Relaxed structures: Os3Ti on amorphous HfO2

The learned potential PET-MAD made the oxide and the electrode by melting and quenching. DFT then relaxed the atoms toward forces of 0.1 eV/Å.

A periodic stack of oxide and electrode (Hf42O84Os61Ti20), relaxed in r2SCAN:
207
Lattice="10.5 0 0 0 10.5 0 0 0 26.54" pbc="T T T"
O 9.011 2.685 0.033
Hf 5.442 0.16 0.111
Hf 4.015 5.481 0.051
O 0.051 9.912 0.08
O 7.337 9.586 0.566
Hf 6.951 6.666 0.722
O 1.386 2.157 0.962
O 0.166 7.586 1.125
O 5.692 5.446 1.517
O 4.702 9.448 1.48
O 3.44 4.279 1.604
O 0.584 4.584 1.667
O 3.462 6.844 1.717
O 1.983 9.911 1.779
O 9.018 0.428 1.985
O 6.128 1.083 1.99
O 8.509 6.215 2.042
Hf 0.076 9.366 2.165
O 6.534 7.723 2.545
Hf 2.012 3.247 2.581
Hf 10.434 6.196 2.615
Hf 7.04 9.684 2.603
Hf 3.378 8.646 2.756
Hf 4.302 5.492 3.139
O 8.95 8.471 3.335
O 2.968 1.61 3.399
O 1.226 7.755 3.404
Hf 4.928 1.447 3.538
O 0.469 2.466 3.611
O 5.111 3.476 3.69
Hf 9.088 1.664 3.751
Hf 7.71 6.762 3.949
O 5.367 9.936 3.947
O 10.425 10.432 3.998
O 2.617 4.633 4.101
O 7.779 0.175 4.327
O 7.9 3.191 4.294
O 9.383 5.548 4.309
O 3.856 7.247 4.269
O 2.59 9.722 4.525
O 6.018 5.758 4.578
Hf 1.497 0.961 4.951
O 7.314 8.224 5.339
Hf 6.178 3.607 5.383
Hf 9.284 9.318 5.379
O 5.702 1.586 5.478
Hf 1.776 8.1 5.489
O 9.771 1.976 5.661
O 10.354 7.718 5.735
Hf 9.379 3.97 5.786
Hf 6.26 10.044 5.869
O 2.323 2.34 6.06
Hf 2.504 4.27 6.233
Hf 4.843 6.809 6.244
O 0.592 4.807 6.29
O 0.692 10.004 6.333
O 4.607 4.595 6.367
O 4.727 8.834 6.37
O 7.578 4.602 6.514
O 2.76 6.508 6.461
O 8.103 10.24 6.805
Os 3.506 8.967 8.073
Ti 0.953 9.497 8.188
Os 0.194 4.866 8.311
Ti 7.794 5.098 8.395
Os 4.443 4.449 8.455
Ti 2.475 6.656 8.533
Ti 8.298 0.425 8.58
Os 9.924 2.629 9.048
Os 5.286 6.954 9.049
Os 9.891 7.036 9.294
Os 3.317 0.473 9.369
Ti 2.291 3.61 9.379
Os 5.012 2.368 9.463
Os 6.38 9.369 9.731
Os 7.503 2.651 9.768
Os 0.743 0.721 9.928
Os 7.561 7.225 10.218
Os 9.2 9.447 10.28
Os 6.27 4.901 10.381
Os 1.188 8.432 10.542
Ti 3.88 8.572 10.486
Os 9.023 4.843 10.633
Os 1.046 5.746 10.744
Os 3.723 5.534 10.843
Os 5.276 0.444 11.341
Os 2.93 2.083 11.321
Os 7.859 0.792 11.418
Ti 0.096 2.881 11.405
Os 5.401 7.184 11.873
Os 2.369 10.22 11.907
Os 4.871 3.487 12.016
Os 9.701 7.298 11.987
Os 7.528 3.197 12.277
Os 7.321 8.886 12.46
Os 2.244 4.256 12.606
Ti 10.35 9.909 12.591
Ti 7.236 5.777 12.732
Ti 2.199 7.245 12.68
Ti 10.253 5.204 13.188
Os 4.562 9.27 13.157
Os 1.296 1.728 13.445
Os 4.42 5.493 13.646
Os 6.507 0.838 13.703
Ti 4.004 1.379 13.666
Ti 9.065 1.693 13.725
Os 5.968 3.562 14.333
Os 8.484 7.075 14.428
Os 2.188 9.823 14.355
Os 5.869 7.506 14.545
Os 0.409 7.999 14.514
Os 8.368 4.252 14.74
Os 1.846 5.563 14.872
Os 3.215 3.429 14.989
Os 3.253 7.622 15.033
Ti 7.986 9.665 14.952
Ti 0.275 3.169 15.31
Os 10.365 0.203 15.381
Ti 4.631 9.707 15.736
Os 10.12 5.787 15.915
Os 5.279 1.775 15.975
Ti 2.412 1.302 16.123
Os 8.03 1.714 16.12
Os 4.48 5.437 16.324
Os 6.899 5.559 16.394
Os 6.945 8.136 16.798
Os 9.627 8.197 16.779
Ti 1.525 9.067 16.974
Os 1.564 4.09 17.22
Os 6.527 0.018 17.346
Os 9.016 3.963 17.314
Os 10.483 1.785 17.489
Os 4.048 3.221 17.55
Os 2.853 7.001 17.549
Os 8.985 10.337 17.829
Ti 6.542 3.32 17.904
Os 4.159 0.324 18.053
Os 0.592 6.266 18.208
Os 8.464 6.408 18.199
Os 2.046 1.873 18.629
Ti 5.011 8.007 18.897
Os 2.828 9.135 19.072
O 6.621 2.525 19.649
O 8.754 10.29 19.869
Hf 6.822 0.437 20.13
O 7.842 6.935 20.052
Hf 4.51 2.779 20.194
O 0.772 5.581 20.202
O 5.967 9.114 20.282
Hf 0.087 0.398 20.376
O 5.169 6.74 20.386
Hf 1.324 3.652 20.541
O 3.261 4.371 20.602
O 2.67 1.867 20.767
O 1.875 9.74 20.828
Hf 9.535 6.281 20.991
O 10.375 2.226 21.117
O 5.104 0.982 21.309
O 5.657 4.078 21.447
O 8.863 4.449 21.406
O 10.217 8.28 21.365
Hf 6.63 7.717 21.572
O 7.577 1.368 21.799
Hf 4.333 5.57 21.83
Hf 3.368 0.343 21.944
Hf 7.4 3.373 22.089
Hf 1.597 8.079 22.123
O 2.576 6.396 22.386
O 10.295 0.18 22.515
O 7.347 9.418 22.525
O 1.368 3.537 22.616
O 8.294 7.031 22.686
O 3.36 8.998 22.835
O 0.16 6.145 22.906
O 5.294 7.11 23.029
Hf 10.421 2.139 23.256
Hf 9.297 8.91 23.256
O 3.762 4.462 23.5
O 3.084 1.367 23.551
Hf 7.001 0.628 23.661
O 7.461 4.632 23.723
O 8.424 2.298 23.823
O 5.872 2.416 23.787
O 0.841 8.616 23.838
Hf 1.737 5.118 23.871
Hf 9.104 5.826 24.283
O 10.212 3.97 24.399
Hf 4.25 8.166 24.535
Hf 4.023 2.811 24.595
O 8.617 10.312 24.605
O 5.463 9.841 24.746
O 9.339 7.734 25.006
O 0.684 1.607 25.116
O 2.84 6.665 25.182
Hf 7.246 3.465 25.362
O 2.413 3.952 25.573
O 0.475 5.821 25.588
Hf 0.872 7.826 25.75
O 2.646 9.178 25.69
O 6.92 1.38 25.84
O 5.29 3.985 25.85
O 5.359 7.06 25.969
O 7.948 5.333 26.061
O 3.832 1.33 26.229
Hf 0.401 3.567 26.314
Hf 1.925 0.475 26.377
Hf 8.785 0.616 26.469

A periodic stack of oxide and electrode (Hf42O84Os61Ti20), relaxed in r2SCAN:
207
Lattice="10.5 0 0 0 10.5 0 0 0 26.2264" pbc="T T T"
O 0.684 1.124 0.029
O 4.973 1.125 0.111
Hf 7.405 0.22 0.206
O 9.474 8.085 0.216
O 6.896 8.807 0.307
O 1.177 5.871 0.547
O 7.368 2.194 0.622
Hf 2.702 7.468 0.755
O 3.949 9.115 1.035
O 4.228 3.246 1.271
O 9.479 3.994 1.349
O 2.634 1.036 1.562
O 6.334 4.325 1.58
O 4.352 6.623 1.647
O 8.988 10.373 1.609
O 7.079 6.855 1.729
Hf 5.637 8.385 1.869
Hf 0.465 1.366 1.974
O 6.273 10.414 2.121
Hf 4.494 1.391 2.166
Hf 0.329 5.109 2.232
Hf 10.072 8.564 2.188
Hf 7.928 3.377 2.408
O 1.526 7.631 2.397
Hf 4.548 4.758 2.58
O 9.523 6.668 2.57
O 1.037 3.135 2.78
O 2.528 5.176 2.918
O 0.788 10.178 3.033
O 9.13 1.853 3.101
Hf 7.849 0.321 3.501
O 6.43 2.013 3.566
Hf 7.68 6.668 3.677
O 8.617 8.792 3.674
O 3.938 0.275 3.767
O 3.947 2.962 3.843
O 8.43 4.71 3.85
O 6.016 8.055 3.888
O 5.783 5.401 4.057
Hf 2.108 6.701 4.331
O 0.558 5.322 4.388
Hf 1.967 3.599 4.525
Hf 2.167 9.99 4.665
O 0.764 8.111 4.796
O 3.369 8.264 4.762
O 1.718 1.562 4.989
O 6.347 10.392 5.021
Hf 5.014 1.481 5.152
O 9.046 0.274 5.261
O 3.121 5.184 5.431
O 8.707 6.888 5.485
Hf 5.137 8.752 5.672
Hf 9.579 8.775 5.771
O 0.209 3.405 5.9
Hf 9.296 4.923 5.866
Hf 5.282 4.95 5.976
O 7.283 4.516 6.133
Hf 10.482 1.434 6.156
O 3.767 10.46 6.193
O 0.849 10.019 6.25
O 4.816 3.003 6.422
O 5.266 6.926 6.5
Os 7.285 10.413 6.91
O 10.488 5.898 7.339
Os 5.801 2.274 8.114
Ti 3.356 0.194 8.196
Os 7.39 4.422 8.207
Os 0.482 0.022 8.302
Os 8.779 9.206 8.396
Os 5.463 6.3 8.503
Ti 8.995 6.521 8.466
Os 5.775 10.142 8.726
Ti 8.201 1.442 8.759
Ti 0.911 4.838 8.79
Os 3.835 8.458 9.264
Ti 1.224 8.195 9.433
Os 9.343 3.862 9.597
Os 4.506 4.36 9.605
Os 6.534 7.972 9.774
Os 0.44 2.004 9.857
Os 4.727 1.528 10.293
Os 6.897 2.898 10.428
Os 2.084 10.283 10.524
Os 9.829 10.303 10.584
Os 0.03 6.175 10.738
Os 8.813 8.069 10.779
Ti 7.36 5.501 10.85
Os 7.076 0.055 10.956
Os 2.555 2.602 10.953
Ti 4.621 6.6 11.111
Os 2.333 5.019 11.179
Ti 4.532 9.629 11.421
Os 2.471 7.682 11.678
Os 8.825 1.77 11.863
Ti 4.832 3.941 11.958
Ti 10.124 3.972 12.061
Os 0.842 1.258 12.443
Os 6.769 8.287 12.355
Ti 0.331 8.648 12.39
Os 6.214 1.848 12.748
Os 8.63 6.48 12.925
Os 3.722 1.666 13.02
Os 8.713 9.843 13.091
Os 7.769 3.841 13.239
Os 6.112 5.919 13.226
Os 2.588 9.899 13.193
Os 0.793 6.015 13.317
Os 1.781 3.551 13.44
Os 3.345 5.696 13.535
Os 4.466 8.116 13.555
Ti 6.104 10.219 14.11
Os 9.753 1.984 14.393
Os 5.218 3.71 14.378
Os 9.713 4.647 14.721
Os 2.024 7.761 14.673
Ti 0.539 9.962 14.85
Os 2.045 1.457 15.023
Ti 9.621 7.445 14.996
Os 6.822 7.812 15.011
Os 8.518 0.131 15.535
Os 7.039 2.148 15.46
Os 3.751 9.683 15.502
Ti 7.356 5.235 15.627
Ti 4.703 6.416 15.562
Os 3.118 4.085 15.801
Os 4.462 1.581 15.902
Os 0.71 3.338 16.223
Os 1.176 5.968 16.387
Os 6.321 10.141 16.694
Os 0.094 0.967 16.962
Os 5.449 4.009 17.015
Os 0.139 8.591 16.989
Os 2.655 8.059 17.135
Os 9.387 5.599 17.187
Os 8.058 7.669 17.189
Ti 8.628 2.977 17.422
Os 5.248 7.994 17.479
Os 3.524 5.704 17.579
Ti 2.695 2.33 17.73
Os 8.753 10.038 17.977
Os 3.992 10.345 17.957
Os 6.097 1.812 18.055
Ti 1.579 10.217 18.482
Ti 6.528 5.972 18.552
O 9.242 2.881 19.446
O 5.354 7.454 19.471
O 2.491 2.618 19.65
Hf 6.123 9.351 19.78
O 8.099 9.86 19.938
O 5.876 2.385 20.091
Hf 7.893 1.446 20.182
O 7.802 6.488 20.203
O 1.326 0.309 20.298
Hf 4.072 1.411 20.26
Hf 8.889 4.769 20.296
O 5.629 4.977 20.281
O 2.875 6.296 20.415
Hf 0.599 2.37 20.456
O 0.369 4.599 20.529
O 4.392 9.995 20.536
O 10.147 7.764 20.962
Hf 4.67 6.513 21.133
Hf 1.172 6.34 21.357
O 9.619 1.135 21.451
O 7.841 3.469 21.552
Hf 0.26 9.662 21.604
O 6.811 0.731 21.766
Hf 5.751 3.616 21.761
O 6.378 8.315 21.809
Hf 8.31 7.484 21.913
O 1.875 8.358 21.924
O 4.129 2.353 22.095
O 1.259 2.472 22.339
O 9.163 5.651 22.326
O 4.139 4.835 22.466
O 9.017 9.364 22.64
O 6.461 5.522 22.813
O 1.684 5.329 22.989
O 4.26 7.429 22.979
Hf 7.871 1.21 23.312
Hf 2.795 3.394 23.341
O 0.797 10.163 23.562
Hf 8.085 4.451 23.691
O 6.629 2.835 23.817
O 9.24 2.75 23.837
Hf 2.488 8.306 23.821
Hf 5.785 8.83 23.76
O 0.508 7.461 24.003
O 8.008 7.83 24.14
Hf 4.859 5.744 24.236
O 3.982 9.622 24.322
O 6.661 0.018 24.444
Hf 0.455 1.718 24.365
O 2.604 1.593 24.467
Hf 9.776 8.955 24.589
O 1.148 3.623 24.778
O 4.183 3.959 24.887
Hf 0.699 5.557 24.86
O 9.048 0.378 24.967
O 9.18 5.521 25.082
O 2.968 6.64 25.06
O 5.73 7.336 25.107
O 6.668 5.009 25.317
O 1.835 9.001 25.796
Hf 3.024 0.276 25.901
Hf 7.657 6.862 25.97
Hf 5.723 3.223 26.083

A periodic stack of oxide and electrode (Hf42O84Os61Ti20), relaxed in r2SCAN:
207
Lattice="10.5 0 0 0 10.5 0 0 0 25.9462" pbc="T T T"
Hf 2.808 9.401 0.008
O 1.107 0.004 0.116
Hf 4.35 2.841 0.165
Hf 0.925 3.9 0.154
Hf 6.255 8.68 0.615
O 10.101 5.667 0.822
O 4.681 5.005 0.914
O 7.462 4.603 1.077
O 2.031 5.41 1.195
Hf 9.993 0.399 1.34
O 10.114 2.878 1.314
O 7.883 1.47 1.538
O 7.635 7.152 1.544
O 2.667 7.94 1.473
O 10.152 8.738 1.478
O 2.626 3.02 1.613
O 3.418 10.248 1.725
O 5.011 1.92 1.838
Hf 0.796 7.088 1.757
O 5.118 7.646 2.037
Hf 6.022 5.842 2.136
Hf 8.468 3.459 2.395
O 6.868 9.541 2.398
O 1.021 0.847 2.592
Hf 3.051 1.399 2.891
Hf 6.326 0.837 3.019
Hf 8.548 8.456 2.962
Hf 2.876 4.67 3.084
Hf 3.655 8.703 3.147
O 9.324 10.289 3.326
O 2.08 6.516 3.475
O 10.085 7.104 3.479
O 7.153 4.95 3.563
O 4.676 5.439 3.666
O 9.569 4.365 3.808
O 4.502 0.067 3.858
O 7.179 2.502 3.854
O 1.817 9.04 3.989
O 4.096 2.903 4.059
Hf 0.513 0.176 4.501
O 1.761 3.978 4.545
O 7.779 7.625 4.558
O 2.16 1.303 4.752
Hf 5.774 3.942 4.843
O 4.672 8.198 4.851
O 6.804 0.196 5.013
Hf 8.341 5.82 5.046
Hf 0.967 7.405 5.024
O 9.829 1.728 5.147
Hf 10.477 3.631 5.564
O 0.129 9.117 5.92
Hf 7.876 1.667 5.952
Hf 3.158 2.681 6.038
O 8.398 3.748 5.993
O 6.505 5.572 5.975
O 10.235 5.924 5.998
Hf 5.168 9.908 5.991
O 4.13 4.519 6.076
Hf 4.654 6.577 6.096
O 2.553 7.024 6.147
O 5.953 2.586 6.328
O 3.787 0.774 6.66
O 1.37 2.822 6.852
Os 10.163 9.4 7.919
Ti 9.803 6.017 7.99
Ti 2.601 7.705 7.95
Os 8.797 3.553 8.077
Os 5.196 8.157 8.19
Ti 5.829 2.921 8.283
Os 7.011 5.808 8.334
Os 8.663 0.835 8.387
Os 6.383 0.111 8.501
Ti 3.493 0.633 8.594
Ti 0.892 3.151 8.664
Os 4.374 5.536 8.875
Ti 8.009 8.345 9.101
Os 3.533 3.232 9.536
Os 1.736 5.657 9.476
Os 1.704 9.662 9.459
Os 0.024 7.596 9.754
Os 7.696 2.835 10.162
Os 9.707 4.7 10.181
Os 5.934 6.875 10.35
Os 3.353 7.746 10.285
Os 5.314 9.419 10.443
Os 5.224 1.46 10.588
Os 9.959 10.243 10.569
Os 1.505 1.559 10.751
Ti 7.573 0.401 10.87
Ti 5.854 4.242 10.896
Os 8.338 6.47 11.177
Os 1.423 3.993 11.32
Os 3.671 5.369 11.417
Os 3.14 10.217 11.554
Ti 9.614 2.306 11.7
Os 1.58 6.775 11.998
Os 7.135 8.631 12.087
Ti 9.937 8.252 12.264
Ti 3.639 2.527 12.35
Os 7.856 4.272 12.715
Os 6.478 2.212 12.78
Os 6.186 6.179 12.768
Ti 4.243 7.798 12.789
Os 0.614 0.095 12.866
Os 5.383 10.404 12.955
Os 10.248 4.876 13.054
Os 8.579 0.191 13.204
Os 1.106 2.598 13.493
Os 4.936 4.286 13.723
Os 2.414 4.897 13.722
Os 2.087 8.704 13.708
Os 8.389 6.976 13.931
Os 2.846 0.616 14.035
Os 9.139 2.548 14.236
Os 0.713 6.758 14.464
Os 6.956 9.13 14.592
Os 4.952 1.646 14.89
Os 9.726 9.037 14.864
Os 4.423 9.3 15.127
Os 8.363 4.843 15.306
Ti 6.859 2.978 15.45
Ti 0.353 0.91 15.491
Os 2.598 2.765 15.524
Ti 6.074 6.752 15.481
Os 3.218 6.936 15.489
Os 0.417 4.333 15.601
Os 7.961 0.581 15.853
Os 4.251 4.768 16.052
Os 9.588 6.874 16.431
Os 1.348 8.654 16.381
Os 2.973 0.46 16.701
Os 5.489 0.577 17.143
Os 6.442 8.77 17.086
Ti 1.559 5.991 17.18
Os 6.597 4.454 17.271
Ti 9.242 9.212 17.386
Ti 4.041 8.311 17.526
Os 9.603 1.413 17.714
Os 1.4 2.764 17.692
Ti 4.318 2.929 17.684
Os 7.553 6.745 17.718
Ti 9.446 3.934 17.758
Os 7.218 2.05 18.07
Os 1.076 10.407 18.126
O 1.397 6.336 19.126
O 3.959 7.646 19.346
O 4.303 3.815 19.366
O 9.582 4.459 19.649
O 6.55 6.043 19.596
O 1.728 2.656 19.821
Hf 1.097 4.543 20.054
O 1.172 10.032 20.081
O 6.731 2.24 20.178
Hf 4.496 5.777 20.172
Hf 0.823 7.985 20.184
O 9.368 8.362 20.171
Hf 7.604 4.316 20.286
Hf 7.551 7.697 20.547
Hf 0.515 1.274 20.712
O 6.456 9.569 20.661
Hf 4.698 2.565 20.916
Hf 4.336 9.068 20.893
O 4.039 0.613 21.009
O 2.841 5.117 21.187
O 9.199 0.999 21.372
O 5.693 4.392 21.443
O 8.285 6.008 21.444
O 5.139 7.19 21.52
Hf 7.282 0.714 21.582
O 2.381 8.399 21.565
O 0.423 6.72 21.883
O 0.534 3.946 21.969
O 8.181 3.613 22.149
O 1.558 1.037 22.417
O 5.889 1.924 22.558
O 3.5 2.817 22.564
O 7.293 8.109 22.632
Hf 9.57 5.206 22.841
O 4.665 9.393 22.888
Hf 3.554 0.706 23.117
Hf 2.258 4.371 23.116
Hf 1.374 7.845 23.342
Hf 6.522 3.883 23.377
O 10.337 9.351 23.434
O 7.604 0.17 23.538
Hf 5.499 7.475 23.507
O 2.927 6.369 23.619
O 5.49 5.51 23.922
Hf 8.512 8.81 24.05
O 2.338 9.73 23.965
Hf 0.587 0.7 24.242
O 9.445 6.964 24.211
O 0.647 5.014 24.317
O 8.192 4.665 24.362
O 1.131 2.566 24.629
O 3.628 1.288 25.046
O 6.984 7.479 25.035
O 6.161 2.742 25.103
O 3.066 4.192 25.078
O 9.412 1.1 25.289
Hf 7.338 1.006 25.436
O 1.64 7.631 25.389
O 4.456 7.973 25.355
Hf 3.295 6.21 25.666
Hf 8.416 6.037 25.799
O 8.131 9.548 25.938
O 5.728 10.43 25.885

A periodic stack of oxide and electrode (Hf42O84Os61Ti20), relaxed in r2SCAN:
207
Lattice="10.5 0 0 0 10.5 0 0 0 26.1799" pbc="T T T"
O 9.553 0.549 0.039
Hf 5.573 4.629 -0.001
O 8.907 8.512 0.204
Hf 3.26 7.319 0.264
O 4.766 0.626 0.362
Hf 3.314 2.224 0.459
Hf 7.234 7.353 0.701
O 1.229 1.712 0.986
O 8.672 3.008 0.954
O 9.013 6.249 1.075
O 7.147 10.339 1.148
O 1.465 6.791 1.187
O 2.976 9.204 1.175
O 3.91 5.649 1.3
O 5.266 7.859 1.401
O 5.279 2.988 1.495
O 6.665 5.49 1.678
O 0.514 9.45 1.721
Hf 7.142 1.874 1.779
Hf 4.979 9.897 1.933
O 0.327 4.181 2.038
Hf 9.038 9.612 2.138
O 2.838 3.526 2.17
Hf 8.84 4.668 2.287
Hf 2.029 5.412 2.493
O 3.184 1.03 2.576
O 7.645 8.178 2.63
O 8.639 0.905 2.882
Hf 5.187 6.082 3.038
O 5.769 0.964 3.069
Hf 1.199 2.504 3.133
Hf 2.066 9.721 3.094
O 7.498 3.284 3.267
Hf 4.404 2.49 3.536
O 3.324 6.589 3.587
O 4.029 9.259 3.603
O 0.848 0.65 3.755
O 8.795 5.792 3.942
O 5.224 4.366 4.088
O 9.424 9.249 4.181
O 10.071 2.809 4.298
O 1.123 5.244 4.355
O 2.654 2.966 4.613
O 5.796 7.248 4.558
Hf 7.802 7.946 4.665
Hf 9.436 0.962 4.782
O 1.841 8.638 4.876
Hf 6.936 3.377 5.173
Hf 3.869 8.038 5.277
O 5.263 2.128 5.444
O 7.763 1.619 5.725
Hf 9.836 5.33 5.701
O 7.116 9.453 5.672
Hf 2.361 4.574 5.876
O 9.146 7.287 6.038
O 0.036 0.087 6.236
O 8.106 4.497 6.227
O 3.491 6.267 6.249
Hf 0.254 8.497 6.26
O 4.409 9.678 6.304
Hf 6.004 0.407 6.454
O 0.579 3.917 6.567
O 0.964 6.532 6.742
Ti 1.004 0.612 7.8
Ti 2.564 6.906 7.906
Os 1.542 3.217 8.208
Os 3.858 9.389 8.427
Os 3.422 1.606 8.591
Os 0.412 8.997 9.012
Os 6.049 0.507 9.214
Os 3.117 4.884 9.349
Ti 6.038 8.028 9.284
Os 0.403 6.412 9.388
Os 8.454 10.432 9.414
Os 8.726 7.922 9.741
Os 10.437 1.487 9.817
Os 10.155 3.997 9.831
Os 8.1 5.454 9.771
Ti 7.811 2.627 9.933
Os 5.594 5.192 9.896
Os 4.922 2.649 10.103
Os 2.28 0.086 10.243
Os 2.526 8.023 10.208
Os 2.07 2.879 10.72
Os 4.685 9.645 10.916
Ti 1.634 5.524 11.412
Os 4.294 6.805 11.391
Os 7.313 9.315 11.451
Ti 10.397 9.103 11.685
Os 8.854 0.834 11.809
Os 9.712 6.343 11.784
Os 7.065 6.626 11.813
Os 6.729 3.958 11.858
Os 4.077 4.259 11.867
Os 6.193 1.244 11.979
Ti 9.899 3.443 12.235
Os 0.872 1.041 12.291
Os 3.64 1.375 12.261
Os 2.817 9.355 12.732
Os 5.488 8.363 13.045
Os 8.545 8.035 13.441
Os 5.43 5.602 13.515
Os 8.214 5.174 13.614
Os 0.859 7.509 13.552
Os 7.945 2.463 13.658
Ti 2.371 3.284 13.71
Os 2.857 5.862 13.669
Os 5.315 2.874 13.874
Os 0.313 4.926 14.113
Os 10.138 10.093 14.127
Ti 7.441 10.339 14.051
Os 4.806 0.103 14.214
Os 2.188 0.715 14.51
Os 0.031 2.163 14.657
Ti 3.702 8.031 15.013
Ti 6.688 7.273 15.177
Ti 9.621 6.705 15.472
Os 6.381 4.688 15.742
Os 1.281 9.079 15.738
Os 8.933 3.793 15.828
Os 3.776 2.26 15.854
Os 1.595 6.387 15.917
Os 6.603 1.978 16.005
Ti 3.814 5.098 16.008
Os 8.436 8.944 16.152
Os 1.175 3.761 16.378
Os 3.614 10.17 16.501
Ti 9.069 0.93 16.601
Os 6.253 10.116 16.615
Os 1.431 1.24 17.006
Os 5.269 6.889 17.276
Os 7.814 6.187 17.483
Os 2.936 7.994 17.692
Ti 0.258 8.18 17.744
Os 10.16 5.599 17.92
Os 7.485 3.466 17.978
Os 3.299 3.251 18.076
Ti 10.195 3.064 18.248
Ti 5.095 1.648 18.335
Ti 5.403 4.74 18.388
Ti 2.016 5.671 18.509
O 9.099 1.239 18.631
Ti 7.485 8.284 18.591
Os 4.937 9.19 18.593
Os 2.876 0.346 18.908
O 10.424 8.997 19.448
Hf 0.273 0.508 19.757
O 2.59 4.035 19.946
O 7.594 3.604 20.105
Hf 7.623 1.536 20.202
O 0.004 2.695 20.254
O 5.341 5.337 20.304
O 5.548 1.752 20.363
Hf 3.875 6.769 20.441
Hf 10.409 7.236 20.494
O 8.292 7.666 20.481
O 6.688 10.063 20.511
O 1.79 6.231 20.551
O 4.7 8.476 20.623
O 3.131 1.174 20.933
Hf 7.466 5.479 20.937
O 9.013 0.14 21.026
Hf 4.043 3.049 20.978
Hf 0.93 4.279 21.07
Hf 4.715 10.381 21.284
O 9.578 5.467 21.369
O 0.762 0.758 21.801
Hf 7.588 8.98 21.909
O 0.691 8.091 22.107
O 7.659 1.842 22.258
O 6.769 7.052 22.346
O 2.413 3.131 22.427
O 4.853 3.936 22.62
O 3.648 6.821 22.565
O 7.547 4.5 22.694
Hf 9.547 1.062 22.833
O 3.073 9.756 22.789
O 5.768 9.348 22.916
Hf 2.297 1.139 23.033
O 0.892 4.876 23.025
O 4.616 1.306 23.055
Hf 2.145 7.999 23.387
Hf 6.332 2.822 23.497
O 8.677 9.839 23.484
Hf 9.395 4.952 23.553
Hf 5.523 7.252 23.923
O 9.477 2.831 23.969
Hf 2.808 4.565 24.078
O 9.385 6.834 24.125
O 0.591 0.952 24.297
Hf 4.81 10.381 24.576
O 6.622 0.973 24.686
O 3.937 8.426 24.818
O 4.339 5.816 24.929
O 1.961 6.388 24.851
O 2.857 0.692 25.103
O 1.049 8.636 25.101
O 4.258 3.306 25.21
O 6.887 3.605 25.191
O 6.678 6.237 25.308
O 6.439 8.732 25.262
O 1.846 3.388 25.388
Hf 7.933 10.119 25.36
O 10.135 4.811 25.486
Hf 10.389 6.865 25.816
Hf 10.334 2.834 25.855
Hf 1.062 10.371 26.069
